Relaxed structures: Imma Zn2SnO4(001) [spinel (100)] on C2/c Ba2ZnO3(010)

2 cells of Zn2SnO4(001) on 1 of Ba2ZnO3(010), with [100] along [100]; the film is strained by +2.3% and −4.7% in the plane and +1.6% along its normal. The learned potential PET-MAD placed the film on the substrate, for up to three pairs of terminations. DFT then relaxed up to 6 Å on each side of the interface, with the rest of the substrate held and the rest of the film rigid, and the same atoms of each slab alone.

The interface (32 Ba, 144 O, 24 Sn and 64 Zn atoms), relaxed in r2SCAN+rVV10:
264
Lattice="5.8028 0 0 0.759 12.5339 0 0 0 61.44" pbc="T T F"
Ba 4.804 8.129 6.964
Ba 2.134 10.672 6.963
O 1.474 7.99 7.282
O 5.465 10.808 7.282
Ba 4.388 0.98 7.921
Ba 1.785 5.284 7.923
O 1.618 0.32 8.127
O 4.557 5.946 8.126
O 5.987 3.131 8.363
O 3.471 9.397 9.088
Zn 1.495 1.993 9.175
O 3.088 3.132 9.207
Zn 4.681 4.274 9.174
Zn 1.825 8.302 9.187
Zn 5.116 10.499 9.188
O 1.907 6.648 10.234
O 5.025 12.152 10.235
O 0.571 9.403 10.299
Ba 4.738 7.176 10.426
Ba 2.203 11.625 10.427
O 1.235 1.633 11.154
O 4.941 4.633 11.153
Ba 4.396 1.945 11.48
Ba 1.786 4.323 11.481
Ba 1.842 8.181 12.546
Ba 5.099 10.62 12.546
O 4.442 7.933 12.932
O 2.5 10.868 12.932
Ba 1.459 0.943 13.694
Ba 4.723 5.324 13.694
O 4.507 0.431 13.753
O 3.091 3.134 13.794
O 1.676 5.836 13.753
Zn 4.733 8.314 14.848
O 0.569 9.4 14.838
Zn 2.209 10.487 14.848
Zn 4.353 2.047 14.894
O 0.19 3.134 14.904
Zn 1.829 4.22 14.894
O 3.471 9.4 15.948
O 4.886 6.698 15.989
Ba 1.839 7.21 16.048
Ba 5.103 11.591 16.048
O 2.055 12.103 15.989
O 4.062 1.666 16.81
O 2.12 4.601 16.81
Ba 1.462 1.914 17.196
Ba 4.72 4.353 17.196
Ba 4.743 8.181 18.21
Ba 2.198 10.62 18.21
O 1.54 7.933 18.596
O 5.401 10.868 18.596
O 1.605 0.431 19.417
Ba 4.361 0.943 19.358
Ba 1.822 5.324 19.358
O 4.577 5.836 19.417
O 0.19 3.134 19.458
Zn 1.831 8.314 20.512
O 3.471 9.4 20.502
Zn 5.11 10.487 20.512
Zn 1.452 2.047 20.558
O 3.091 3.134 20.568
Zn 4.731 4.22 20.558
O 0.569 9.4 21.612
O 1.985 6.698 21.653
Ba 4.74 7.21 21.712
Ba 2.201 11.591 21.712
O 4.957 12.103 21.653
O 1.161 1.666 22.474
O 5.022 4.601 22.474
Ba 4.364 1.914 22.86
Ba 1.818 4.353 22.86
Ba 1.833 8.171 23.937
Ba 5.121 10.633 23.91
O 4.475 7.913 24.262
O 2.518 10.897 24.311
Ba 1.483 0.89 24.995
O 3.06 3.153 25.02
Ba 4.699 5.372 24.999
O 4.574 0.389 25.109
O 1.586 5.897 25.059
Zn 4.337 2.077 26.079
O 5.962 3.143 26.087
Zn 1.77 4.26 26.072
Zn 4.74 8.349 26.131
O 0.606 9.392 26.147
Zn 2.242 10.451 26.223
O 3.546 9.423 27.263
O 2.212 11.937 27.506
O 4.75 6.997 27.568
Ba 5.208 11.561 27.63
O 3.922 1.66 27.909
O 2.011 4.632 27.933
Ba 1.606 7.421 27.882
Ba 1.255 1.9 28.314
Ba 4.61 4.585 28.462
Zn 4.313 8.507 28.904
Zn 2.437 11.191 29.353
Zn 3.875 1.61 29.81
Zn 1.945 4.783 29.838
O 5.972 8.941 29.829
O 6.49 12.026 29.976
O 6.07 5.646 30.239
O 3.072 9.448 30.161
O 2.765 0.049 30.349
O 5.534 2.635 30.286
O 3.17 6.172 30.365
O 2.658 3.036 30.459
Zn 6.001 7.385 30.956
Zn 6.124 10.455 31.065
Zn 0.102 0.946 31.172
Zn 5.766 4.16 31.479
Sn 3.175 9.181 32.198
Sn 3.038 6.101 32.346
O 4.544 7.598 32.383
O 1.665 7.696 32.375
O 4.691 10.629 32.399
O 1.929 10.832 32.378
Sn 3.478 12.297 32.358
O 4.197 1.27 32.473
Sn 2.83 2.886 32.459
O 1.366 1.363 32.58
O 4.244 4.408 32.591
O 1.567 4.532 32.561
Zn 6.007 7.638 33.817
Zn 5.625 1.345 33.931
O 3.218 9.221 34.328
O 2.979 6.022 34.412
O 3.401 12.21 34.42
O 2.869 2.978 34.498
Zn 1.869 10.721 34.544
Zn 1.506 4.515 34.635
Zn 4.697 10.683 34.611
Zn 4.334 4.516 34.662
O 5.769 3.045 34.81
O 5.878 5.965 34.801
O 6.139 9.29 34.801
O 6.276 12.177 34.804
Zn 2.742 1.347 35.55
Zn 3.122 7.614 35.55
O 1.22 1.285 36.844
O 4.265 1.408 36.844
Sn 5.739 2.914 36.827
O 1.41 4.418 36.808
O 4.455 4.542 36.808
Sn 5.929 6.047 36.825
O 1.6 7.552 36.844
O 4.645 7.675 36.844
Sn 6.119 9.18 36.827
O 1.79 10.685 36.808
O 4.835 10.809 36.808
Sn 6.308 12.314 36.825
Zn 2.932 4.48 38.102
Zn 3.312 10.747 38.102
O 5.705 2.824 38.868
O 5.964 6.135 38.868
O 6.085 9.091 38.868
O 6.344 12.402 38.868
Zn 1.293 1.346 39.025
Zn 4.194 1.346 39.027
Zn 1.673 7.613 39.025
Zn 4.574 7.613 39.027
O 2.804 2.825 39.184
O 3.063 6.135 39.184
O 3.183 9.092 39.184
O 3.442 12.402 39.184
Zn 5.833 4.48 39.95
Zn 6.213 10.747 39.95
O 4.122 1.285 41.208
O 1.364 1.408 41.208
Sn 2.837 2.913 41.225
O 4.311 4.418 41.244
O 1.554 4.542 41.244
Sn 3.027 6.047 41.227
O 4.501 7.552 41.208
O 1.743 7.675 41.208
Sn 3.217 9.18 41.225
O 4.691 10.685 41.244
O 1.933 10.809 41.244
Sn 3.407 12.314 41.227
Zn 5.644 1.347 42.501
Zn 6.023 7.614 42.501
O 2.873 3.002 43.268
O 2.993 5.958 43.268
O 3.253 9.269 43.268
O 3.373 12.225 43.268
Zn 1.483 4.479 43.426
Zn 4.384 4.48 43.425
Zn 1.862 10.746 43.426
Zn 4.764 10.747 43.425
O 5.774 3.001 43.584
O 5.895 5.958 43.584
O 6.154 9.268 43.584
O 6.275 12.226 43.584
Zn 2.742 1.347 44.35
Zn 3.122 7.614 44.35
O 1.22 1.285 45.644
O 4.265 1.408 45.644
Sn 5.739 2.914 45.626
O 1.41 4.418 45.608
O 4.455 4.542 45.608
Sn 5.929 6.047 45.625
O 1.6 7.552 45.644
O 4.645 7.675 45.644
Sn 6.119 9.18 45.626
O 1.79 10.685 45.608
O 4.835 10.809 45.608
Sn 6.308 12.314 45.625
Zn 2.932 4.48 46.901
Zn 3.312 10.747 46.901
O 5.705 2.824 47.668
O 5.964 6.135 47.668
O 6.085 9.091 47.668
O 6.344 12.402 47.668
Zn 1.293 1.346 47.825
Zn 4.194 1.346 47.826
Zn 1.673 7.613 47.825
Zn 4.574 7.613 47.826
O 2.804 2.825 47.983
O 3.063 6.135 47.984
O 3.183 9.092 47.983
O 3.442 12.402 47.984
Zn 5.833 4.48 48.75
Zn 6.213 10.747 48.75
O 4.113 1.28 49.973
O 1.371 1.41 49.973
Sn 2.838 2.912 50.025
O 4.304 4.416 50.042
O 1.56 4.541 50.044
Sn 3.026 6.046 50.026
O 4.492 7.547 49.973
O 1.751 7.677 49.973
Sn 3.218 9.179 50.025
O 4.684 10.683 50.042
O 1.939 10.808 50.044
Sn 3.406 12.313 50.026
Zn 5.643 1.345 51.23
Zn 6.023 7.612 51.23
O 2.874 2.979 52.078
O 2.983 5.977 52.078
O 3.254 9.246 52.078
O 3.363 12.244 52.078
Zn 1.499 4.469 52.229
Zn 4.356 4.487 52.234
Zn 1.879 10.736 52.229
Zn 4.735 10.754 52.234
O 5.771 3.001 52.264
O 5.889 5.958 52.265
O 6.151 9.268 52.264
O 6.268 12.225 52.265
Zn 2.742 1.344 53.233
Zn 3.122 7.611 53.233
Sn 5.728 2.911 54.275
Sn 5.937 6.046 54.275
Sn 6.107 9.178 54.275
Sn 6.316 12.313 54.275
O 1.339 4.402 54.399
O 4.52 4.555 54.4
O 1.719 10.669 54.399
O 4.899 10.822 54.4
O 1.16 1.285 54.479
O 4.32 1.405 54.483
O 1.54 7.552 54.479
O 4.699 7.672 54.483

The strained slab of Imma Zn2SnO4(001) [spinel (100)] alone (96 O, 24 Sn and 48 Zn atoms), relaxed in r2SCAN+rVV10:
168
Lattice="5.8028 0 0 0.759 12.5339 0 0 0 38.4" pbc="T T F"
O 0.07 0.766 6.804
O 0.242 3.918 6.791
O 0.452 7.031 6.819
O 0.626 10.185 6.786
Zn 1.11 2.274 7.139
Zn 1.492 8.54 7.148
Zn 1.284 5.386 7.317
Zn 1.675 11.656 7.279
Zn 4.16 1.159 7.381
Zn 4.537 7.427 7.381
O 3.002 2.751 7.495
Zn 4.36 4.293 7.462
O 3.214 5.911 7.517
O 3.383 9.02 7.5
Zn 4.748 10.559 7.47
O 3.593 12.175 7.513
O 4.119 1.269 9.544
O 1.371 1.434 9.517
O 1.588 4.603 9.498
O 4.502 7.538 9.549
O 1.756 7.7 9.522
O 1.966 10.865 9.509
Sn 2.801 2.915 9.607
O 4.279 4.371 9.571
Sn 3.041 6.06 9.626
Sn 3.184 9.183 9.612
O 4.658 10.642 9.571
Sn 3.412 12.326 9.623
Zn 5.658 1.353 10.829
Zn 6.042 7.62 10.832
O 2.85 3.014 11.63
O 2.994 5.961 11.645
O 3.232 9.282 11.635
O 3.371 12.231 11.642
Zn 1.455 4.496 11.737
Zn 1.83 10.763 11.732
Zn 4.387 4.471 11.757
Zn 4.763 10.742 11.76
O 5.772 3.004 11.92
O 5.889 5.968 11.918
O 6.151 9.272 11.921
O 6.266 12.237 11.918
Zn 2.745 1.356 12.687
Zn 3.124 7.623 12.687
O 1.413 4.427 13.945
O 4.458 4.551 13.945
O 1.792 10.694 13.945
O 4.837 10.818 13.945
O 1.223 1.294 13.981
O 4.268 1.418 13.981
Sn 5.742 2.923 13.964
Sn 5.931 6.056 13.962
O 1.603 7.561 13.981
O 4.647 7.685 13.981
Sn 6.121 9.19 13.964
Sn 6.311 12.323 13.962
Zn 2.935 4.49 15.238
Zn 3.314 10.757 15.238
O 5.708 2.833 16.005
O 5.967 6.145 16.005
O 6.087 9.1 16.005
O 6.346 12.412 16.005
Zn 1.296 1.355 16.162
Zn 4.197 1.355 16.163
Zn 1.675 7.622 16.162
Zn 4.576 7.622 16.163
O 2.807 2.834 16.32
O 3.065 6.144 16.321
O 3.186 9.101 16.32
O 3.445 12.411 16.321
Zn 5.836 4.49 17.087
Zn 6.216 10.757 17.087
O 4.125 1.294 18.344
O 1.366 1.418 18.345
O 4.504 7.561 18.344
O 1.746 7.685 18.345
Sn 2.84 2.923 18.362
O 4.314 4.427 18.381
O 1.556 4.551 18.381
Sn 3.03 6.056 18.363
Sn 3.22 9.19 18.362
O 4.694 10.694 18.381
O 1.936 10.818 18.381
Sn 3.41 12.323 18.363
Zn 5.646 1.356 19.638
Zn 6.026 7.623 19.638
O 2.876 3.011 20.405
O 2.996 5.967 20.405
O 3.255 9.278 20.405
O 3.376 12.234 20.405
Zn 1.485 4.489 20.563
Zn 4.387 4.489 20.562
Zn 1.865 10.756 20.563
Zn 4.767 10.756 20.562
O 5.777 3.011 20.721
O 5.898 5.968 20.72
O 6.156 9.278 20.721
O 6.277 12.235 20.72
Zn 2.745 1.356 21.487
Zn 3.124 7.623 21.487
O 1.413 4.427 22.744
O 4.458 4.551 22.744
O 1.792 10.694 22.744
O 4.837 10.818 22.744
O 1.223 1.294 22.781
O 4.268 1.418 22.78
Sn 5.742 2.923 22.763
Sn 5.931 6.056 22.762
O 1.603 7.561 22.781
O 4.647 7.685 22.78
Sn 6.121 9.19 22.763
Sn 6.311 12.323 22.762
Zn 2.935 4.49 24.038
Zn 3.314 10.757 24.038
O 5.708 2.833 24.805
O 5.967 6.145 24.804
O 6.087 9.1 24.805
O 6.346 12.412 24.804
Zn 1.296 1.355 24.962
Zn 4.197 1.355 24.963
Zn 1.675 7.622 24.962
Zn 4.576 7.622 24.963
O 2.807 2.834 25.12
O 3.065 6.144 25.12
O 3.186 9.101 25.12
O 3.445 12.411 25.12
Zn 5.836 4.49 25.887
Zn 6.216 10.757 25.887
O 4.116 1.29 27.11
O 1.374 1.419 27.11
O 4.495 7.556 27.11
O 1.753 7.686 27.11
Sn 2.841 2.921 27.162
O 4.307 4.425 27.179
O 1.562 4.551 27.18
Sn 3.029 6.055 27.163
Sn 3.221 9.188 27.162
O 4.686 10.692 27.179
O 1.942 10.818 27.18
Sn 3.409 12.322 27.163
Zn 5.646 1.354 28.367
Zn 6.026 7.621 28.367
O 2.877 2.988 29.214
O 2.986 5.987 29.215
O 3.257 9.255 29.214
O 3.365 12.254 29.215
O 5.774 3.01 29.4
Zn 1.502 4.479 29.366
Zn 4.359 4.496 29.371
O 5.892 5.967 29.402
O 6.154 9.277 29.4
Zn 1.881 10.746 29.366
Zn 4.738 10.763 29.371
O 6.271 12.234 29.402
Zn 2.745 1.354 30.369
Zn 3.124 7.621 30.369
Sn 5.73 2.92 31.411
Sn 5.939 6.056 31.411
Sn 6.11 9.187 31.411
Sn 6.319 12.322 31.411
O 1.342 4.411 31.536
O 4.522 4.564 31.537
O 1.722 10.678 31.536
O 4.902 10.831 31.537
O 1.163 1.294 31.616
O 4.323 1.414 31.619
O 1.543 7.561 31.616
O 4.702 7.681 31.619

The interface (32 Ba, 144 O, 24 Sn and 64 Zn atoms), relaxed in r2SCAN+rVV10:
264
Lattice="5.8028 0 0 0.759 12.5339 0 0 0 61.44" pbc="T T F"
Ba 4.804 8.129 6.77
Ba 2.134 10.672 6.768
O 1.474 7.99 7.088
O 5.465 10.808 7.088
Ba 4.388 0.98 7.727
Ba 1.785 5.284 7.728
O 1.618 0.32 7.933
O 4.557 5.946 7.932
O 5.987 3.131 8.168
O 3.471 9.397 8.894
Zn 1.495 1.993 8.981
O 3.088 3.132 9.012
Zn 4.681 4.274 8.98
Zn 1.825 8.302 8.992
Zn 5.116 10.499 8.993
O 1.907 6.648 10.04
O 5.025 12.152 10.041
O 0.571 9.403 10.105
Ba 4.738 7.176 10.232
Ba 2.203 11.625 10.232
O 1.235 1.633 10.96
O 4.941 4.633 10.959
Ba 4.396 1.945 11.286
Ba 1.786 4.323 11.287
Ba 1.842 8.181 12.351
Ba 5.099 10.62 12.351
O 4.442 7.933 12.738
O 2.5 10.868 12.738
Ba 1.459 0.943 13.5
Ba 4.723 5.324 13.5
O 4.507 0.431 13.558
O 3.091 3.134 13.6
O 1.676 5.836 13.558
O 0.569 9.4 14.644
Zn 4.353 2.047 14.7
O 0.19 3.134 14.71
Zn 1.829 4.22 14.7
Zn 4.733 8.314 14.654
Zn 2.209 10.487 14.654
O 4.886 6.698 15.795
O 3.471 9.4 15.753
O 2.055 12.103 15.795
Ba 1.839 7.21 15.853
Ba 5.103 11.591 15.853
O 4.062 1.666 16.615
O 2.12 4.601 16.615
Ba 1.462 1.914 17.002
Ba 4.72 4.353 17.002
Ba 4.743 8.181 18.015
Ba 2.198 10.62 18.015
O 1.54 7.933 18.402
O 5.401 10.868 18.402
O 1.605 0.431 19.222
Ba 4.361 0.943 19.164
Ba 1.822 5.324 19.164
O 4.577 5.836 19.222
O 0.19 3.134 19.264
Zn 1.831 8.314 20.318
O 3.471 9.4 20.308
Zn 5.11 10.487 20.318
Zn 1.452 2.047 20.364
O 3.091 3.134 20.374
Zn 4.731 4.22 20.364
O 0.569 9.4 21.418
O 1.985 6.698 21.459
Ba 4.74 7.21 21.517
Ba 2.201 11.591 21.517
O 4.957 12.103 21.459
O 1.161 1.666 22.279
O 5.022 4.601 22.279
Ba 4.364 1.914 22.666
Ba 1.818 4.353 22.666
Ba 1.866 8.177 23.677
Ba 5.078 10.624 23.676
O 4.461 7.875 23.972
O 2.484 10.926 23.971
Ba 1.465 0.93 24.88
O 3.094 3.134 24.935
Ba 4.721 5.339 24.881
O 4.404 0.461 25.078
O 1.782 5.807 25.079
O 0.571 9.401 25.768
Zn 4.792 8.286 25.876
Zn 2.154 10.517 25.874
Zn 4.241 2.115 26.135
Zn 1.948 4.153 26.134
O 0.193 3.134 26.344
O 3.473 9.402 26.743
O 5.116 6.77 26.982
O 1.831 12.034 26.979
Ba 1.917 7.457 27.229
Ba 5.028 11.349 27.226
O 3.474 1.501 27.997
O 2.718 4.767 27.996
Ba 0.452 1.347 28.381
Ba 5.741 4.921 28.38
Sn 3.217 1.569 30.018
Sn 2.979 4.701 30.017
O 1.69 3.071 30.128
O 4.506 3.199 30.127
O 1.864 6.503 30.09
O 4.821 9.344 30.096
O 2.138 9.459 30.096
O 5.091 12.302 30.09
O 1.699 0.077 30.234
O 4.499 6.191 30.234
Sn 3.413 7.868 30.353
Sn 3.546 10.935 30.354
Zn 0.578 9.402 31.404
Zn 0.196 3.135 31.484
O 3.148 1.494 32.103
O 3.049 4.776 32.103
Zn 1.69 6.276 32.244
Zn 5.267 12.528 32.245
O 3.292 7.756 32.332
O 3.667 11.047 32.333
Zn 1.625 0.11 32.403
Zn 4.572 6.159 32.403
O 0.155 1.473 32.503
O 6.042 4.797 32.503
O 6.179 7.766 32.494
O 0.778 11.039 32.494
Zn 3.099 3.135 33.203
Zn 3.479 9.401 33.386
O 4.443 0.071 34.506
Sn 5.892 1.571 34.545
O 1.579 3.065 34.533
O 4.619 3.205 34.533
Sn 0.307 4.7 34.545
O 1.756 6.2 34.505
O 4.804 6.318 34.52
Sn 0.477 7.827 34.532
Sn 0.678 10.977 34.533
O 2.154 12.487 34.519
O 1.939 9.334 34.595
O 5.019 9.47 34.595
Zn 2.909 0.002 35.807
Zn 3.289 6.269 35.807
O 0.138 1.657 36.574
O 6.062 4.613 36.574
O 0.518 7.924 36.574
O 6.441 10.88 36.574
Zn 1.65 3.135 36.731
Zn 4.551 3.135 36.732
Zn 2.029 9.402 36.731
Zn 4.93 9.402 36.732
O 3.04 1.657 36.89
O 3.161 4.614 36.89
O 3.419 7.924 36.89
O 3.54 10.881 36.89
Zn 0.008 0.002 37.656
Zn 0.387 6.269 37.656
O 1.531 0.064 38.95
Sn 3.004 1.569 38.932
O 4.478 3.073 38.913
O 1.72 3.197 38.914
Sn 3.194 4.702 38.931
O 4.668 6.207 38.95
O 1.91 6.331 38.95
Sn 3.384 7.836 38.932
O 4.858 9.34 38.913
O 2.1 9.464 38.914
Sn 3.574 10.969 38.931
O 5.048 12.474 38.95
Zn 0.198 3.136 40.207
Zn 0.577 9.403 40.207
O 2.97 1.479 40.974
O 3.23 4.791 40.974
O 3.35 7.746 40.974
O 3.609 11.058 40.974
Zn 1.46 0.001 41.132
Zn 4.361 0.001 41.131
Zn 1.839 6.268 41.132
Zn 4.741 6.268 41.131
O 5.872 1.48 41.289
O 0.328 4.79 41.29
O 6.252 7.747 41.289
O 0.707 11.057 41.29
Zn 3.099 3.135 42.056
Zn 3.478 9.402 42.056
O 4.432 0.064 43.313
Sn 0.103 1.568 43.331
O 1.577 3.073 43.35
O 4.622 3.197 43.35
Sn 0.293 4.702 43.332
O 1.767 6.207 43.313
O 4.811 6.331 43.313
Sn 0.482 7.835 43.331
O 1.956 9.34 43.35
O 5.001 9.464 43.35
Sn 0.672 10.969 43.332
O 2.146 12.474 43.313
Zn 2.909 0.002 44.607
Zn 3.289 6.269 44.607
O 0.138 1.657 45.373
O 6.062 4.613 45.373
O 0.518 7.924 45.373
O 6.441 10.88 45.373
Zn 1.65 3.135 45.531
Zn 4.551 3.135 45.532
Zn 2.029 9.402 45.531
Zn 4.93 9.402 45.532
O 3.04 1.657 45.69
O 3.161 4.614 45.689
O 3.419 7.924 45.69
O 3.54 10.881 45.689
Zn 0.008 0.002 46.456
Zn 0.387 6.269 46.456
O 1.531 0.064 47.749
Sn 3.004 1.569 47.732
O 4.478 3.073 47.713
O 1.72 3.197 47.713
Sn 3.194 4.702 47.73
O 4.668 6.207 47.749
O 1.91 6.331 47.749
Sn 3.384 7.836 47.732
O 4.858 9.34 47.713
O 2.1 9.464 47.713
Sn 3.574 10.969 47.73
O 5.048 12.474 47.749
Zn 0.198 3.136 49.007
Zn 0.577 9.403 49.007
O 2.97 1.479 49.773
O 3.23 4.791 49.773
O 3.35 7.746 49.773
O 3.609 11.058 49.773
Zn 1.46 0.001 49.932
Zn 4.361 0.001 49.931
Zn 1.839 6.268 49.932
Zn 4.741 6.268 49.931
O 5.867 1.473 50.059
O 0.331 4.798 50.061
O 6.247 7.74 50.059
O 0.71 11.065 50.061
Zn 3.099 3.135 50.834
Zn 3.478 9.402 50.834
Sn 0.104 1.587 52.095
O 1.566 3.069 52.106
O 4.632 3.2 52.106
Sn 0.294 4.683 52.099
O 1.735 6.21 52.146
Sn 0.483 7.854 52.095
O 1.946 9.336 52.106
O 5.012 9.467 52.106
Sn 0.673 10.95 52.099
O 2.114 12.477 52.146
O 4.464 0.06 52.154
O 4.844 6.327 52.154
Zn 2.897 0 53.564
Zn 3.277 6.267 53.564
O 0.159 1.76 54.204
O 6.028 4.515 54.208
O 0.538 8.027 54.204
O 6.408 10.782 54.208
Zn 1.813 3.114 54.298
Zn 4.377 3.156 54.288
Zn 2.193 9.381 54.298
Zn 4.757 9.423 54.288
O 3.098 1.667 54.46
O 3.096 4.598 54.46
O 3.478 7.935 54.46
O 3.476 10.865 54.46
Zn 5.765 0.008 54.665
Zn 6.145 6.275 54.665

The strained slab of Imma Zn2SnO4(001) [spinel (100)] alone (96 O, 24 Sn and 48 Zn atoms), relaxed in r2SCAN+rVV10:
168
Lattice="5.8028 0 0 0.759 12.5339 0 0 0 38.4" pbc="T T F"
O 4.427 3.079 6.913
O 1.78 3.197 6.913
O 4.807 9.346 6.913
O 2.16 9.464 6.912
O 1.602 0.079 6.978
O 4.605 6.198 6.978
O 1.982 6.346 6.978
O 4.985 12.465 6.978
Sn 3.018 1.574 7.108
Sn 3.19 4.703 7.108
Sn 3.397 7.841 7.108
Sn 3.569 10.97 7.108
Zn 0.202 3.138 8.171
Zn 0.582 9.405 8.171
O 2.977 1.488 9.112
O 3.23 4.789 9.112
O 3.356 7.755 9.112
O 3.61 11.056 9.112
Zn 1.44 0.012 9.162
Zn 1.818 6.279 9.161
Zn 4.767 6.265 9.163
Zn 5.147 12.532 9.162
O 5.872 1.504 9.315
O 0.335 4.773 9.315
O 6.251 7.771 9.315
O 0.715 11.04 9.315
Zn 3.105 3.139 10.167
Zn 3.484 9.405 10.167
O 4.443 0.069 11.341
O 1.766 6.209 11.341
O 4.823 6.336 11.341
O 2.145 12.475 11.341
Sn 0.107 1.571 11.367
O 1.571 3.073 11.41
O 4.638 3.204 11.41
Sn 0.299 4.706 11.367
Sn 0.487 7.838 11.367
O 1.951 9.34 11.41
O 5.017 9.471 11.41
Sn 0.678 10.973 11.367
Zn 2.915 0.006 12.638
Zn 3.294 6.273 12.638
O 0.144 1.661 13.405
O 6.067 4.617 13.405
O 0.524 7.928 13.405
O 6.447 10.884 13.405
Zn 1.655 3.139 13.562
Zn 4.556 3.139 13.563
Zn 2.035 9.406 13.562
Zn 4.936 9.405 13.563
O 3.045 1.661 13.721
O 3.166 4.618 13.72
O 3.425 7.928 13.721
O 3.546 10.885 13.72
Zn 0.013 0.006 14.487
Zn 0.393 6.273 14.487
O 4.484 3.077 15.744
O 1.726 3.201 15.744
O 4.863 9.344 15.744
O 2.105 9.468 15.744
O 1.536 0.068 15.78
Sn 3.01 1.573 15.763
Sn 3.2 4.706 15.761
O 4.674 6.211 15.78
O 1.916 6.335 15.78
Sn 3.39 7.84 15.763
Sn 3.579 10.973 15.761
O 5.053 12.478 15.78
Zn 0.203 3.14 17.038
Zn 0.583 9.407 17.038
O 2.976 1.483 17.804
O 3.235 4.795 17.804
O 3.356 7.75 17.804
O 3.615 11.062 17.804
Zn 1.465 0.005 17.963
Zn 4.367 0.005 17.962
Zn 1.845 6.272 17.963
Zn 4.747 6.272 17.962
O 5.878 1.484 18.12
O 0.334 4.794 18.12
O 6.257 7.751 18.12
O 0.713 11.061 18.12
Zn 3.104 3.139 18.887
Zn 3.484 9.406 18.887
O 4.438 0.068 20.144
O 1.772 6.211 20.144
O 4.817 6.335 20.144
O 2.152 12.478 20.144
Sn 0.108 1.572 20.161
O 1.583 3.077 20.18
O 4.627 3.201 20.18
Sn 0.298 4.706 20.163
Sn 0.488 7.839 20.161
O 1.962 9.344 20.18
O 5.007 9.468 20.18
Sn 0.678 10.973 20.163
Zn 2.915 0.006 21.437
Zn 3.294 6.273 21.437
O 0.144 1.661 22.204
O 6.067 4.617 22.204
O 0.524 7.928 22.204
O 6.447 10.884 22.204
Zn 1.655 3.139 22.361
Zn 4.556 3.139 22.363
Zn 2.035 9.406 22.361
Zn 4.936 9.405 22.363
O 3.045 1.661 22.52
O 3.166 4.618 22.52
O 3.425 7.928 22.52
O 3.546 10.885 22.52
Zn 0.013 0.006 23.286
Zn 0.393 6.273 23.286
O 4.484 3.077 24.544
O 1.726 3.201 24.544
O 4.863 9.344 24.544
O 2.105 9.468 24.544
O 1.536 0.068 24.58
Sn 3.01 1.573 24.563
Sn 3.2 4.706 24.561
O 4.674 6.211 24.58
O 1.916 6.335 24.58
Sn 3.39 7.84 24.563
Sn 3.579 10.973 24.561
O 5.053 12.478 24.58
Zn 0.203 3.14 25.837
Zn 0.583 9.407 25.837
O 2.976 1.483 26.604
O 3.235 4.795 26.604
O 3.356 7.75 26.604
O 3.615 11.062 26.604
Zn 1.465 0.005 26.762
Zn 4.367 0.005 26.761
Zn 1.845 6.272 26.762
Zn 4.747 6.272 26.761
O 5.873 1.477 26.89
O 0.336 4.802 26.892
O 6.253 7.744 26.89
O 0.716 11.069 26.892
Zn 3.104 3.139 27.665
Zn 3.484 9.406 27.665
Sn 0.109 1.591 28.926
O 1.572 3.073 28.937
O 4.638 3.204 28.936
Sn 0.3 4.687 28.929
Sn 0.489 7.858 28.926
O 1.951 9.34 28.937
O 5.017 9.471 28.936
Sn 0.679 10.954 28.929
O 4.47 0.064 28.985
O 1.74 6.214 28.976
O 4.849 6.331 28.985
O 2.12 12.481 28.976
Zn 2.903 0.004 30.395
Zn 3.282 6.271 30.395
O 0.164 1.764 31.035
O 6.034 4.519 31.039
O 0.544 8.031 31.035
O 6.413 10.786 31.039
Zn 1.819 3.118 31.128
Zn 4.383 3.16 31.119
Zn 2.198 9.385 31.128
Zn 4.762 9.427 31.119
O 3.104 1.672 31.291
O 3.102 4.602 31.291
O 3.483 7.939 31.291
O 3.481 10.869 31.291
Zn 5.771 0.012 31.495
Zn 6.15 6.279 31.495
